Relaxed crystal structures

K4ZnO3 (Cc), relaxed in r2SCAN:
{"group": "Cc", "cell": {"a": 6.763, "b": 11.001, "c": 8.429, "beta": 97.17}, "sites": [["K", "4a", 0.3189, 0.0365, 0.2708], ["K", "4a", 0.296, 0.6079, 0.129], ["K", "4a", 0.6911, 0.8431, 0.2545], ["K", "4a", 1.1324, 0.2181, 0.9003], ["Zn", "4a", 0.072, 0.8545, 0.0215], ["O", "4a", 0.3583, 0.8394, 0.0575], ["O", "4a", 0.945, 0.7206, 0.1087], ["O", "4a", 0.9543, -0.0138, -0.0989]]}

Cs4ZnO3 (Aea2), relaxed in r2SCAN:
{"group": "Aea2", "cell": {"a": 9.566, "b": 14.233, "c": 6.94}, "sites": [["Cs", "8b", 0.1413, 0.1743, 0], ["Cs", "8b", 0.1653, 0.4421, 0.1501], ["Zn", "4a", 0, 0, 0.2463], ["O", "4a", 0, 0, 0.9736], ["O", "8b", 0.0952, 0.0945, 0.3862]]}

K4ZnO3 (Aea2), relaxed in r2SCAN:
{"group": "Aea2", "cell": {"a": 8.61, "b": 11.945, "c": 6.631}, "sites": [["K", "8b", 0.1148, 0.2025, 0], ["K", "8b", 0.1722, 0.4773, 0.155], ["Zn", "4a", 0, 0, 0.2539], ["O", "4a", 0, 0, 0.9702], ["O", "8b", 0.0732, 0.1262, 0.3966]]}

Cs6Zn2O5 (Cm), relaxed in r2SCAN:
{"group": "Cm", "cell": {"a": 7.464, "b": 12.366, "c": 7.308, "beta": 96.59}, "sites": [["Cs", "4b", 0, 0.2366, 0], ["Cs", "4b", 0.9957, 0.2131, 0.5033], ["Cs", "2a", 0.6276, 0, 0.3265], ["Cs", "2a", 0.3482, 0, 0.6971], ["Zn", "2a", 0.1974, 0, 0.1761], ["Zn", "2a", 0.805, 0, 0.8078], ["O", "2a", 0.0387, 0, 0.9495], ["O", "4b", 0.2914, 0.1308, 0.2786], ["O", "4b", 0.6956, 0.1317, 0.7293]]}

K6Zn2O5 (C2/m), relaxed in r2SCAN:
{"group": "C2/m", "cell": {"a": 6.627, "b": 11.79, "c": 6.559, "beta": 92.81}, "sites": [["K", "4g", 0, 0.2291, 0], ["K", "4h", 0, 0.2218, 0.5], ["K", "4i", 0.3441, 0, 0.3121], ["Zn", "4i", 0.2106, 0, 0.81], ["O", "2a", 0, 0, 0], ["O", "8j", 0.1876, 0.3621, 0.2776]]}

Cs4CdZnO4 (I222), relaxed in r2SCAN:
{"group": "I222", "cell": {"a": 6.956, "b": 11.392, "c": 5.872}, "sites": [["Cs", "8k", 0.1557, 0.3466, 0.2575], ["Zn", "2a", 0, 0, 0], ["Cd", "2c", 0, 0, 0.5], ["O", "8k", 0.1635, 0.0902, 0.2252]]}

Cs4CdZnO4 (P21212), relaxed in r2SCAN:
{"group": "P2_12_12", "cell": {"a": 5.938, "b": 11.321, "c": 6.893}, "sites": [["Cs", "4c", 0.1943, 0.3555, 0.4089], ["Cs", "4c", 0.1999, 0.1647, 0.8928], ["Cd", "2a", 0, 0, 0.2437], ["Zn", "2b", 0, 0.5, 0.7958], ["O", "4c", 0.2176, 0.5954, 0.6228], ["O", "4c", 0.2358, 0.4149, 0.9468]]}

Cs2ZnO2 (Ibam), relaxed in PBEsol:
{"group": "Ibam", "cell": {"a": 7.116, "b": 11.327, "c": 5.44}, "sites": [["Cs", "8j", 0.1732, 0.3501, 0], ["Zn", "4a", 0, 0, 0.25], ["O", "8j", 0.1516, 0.0893, 0]]}
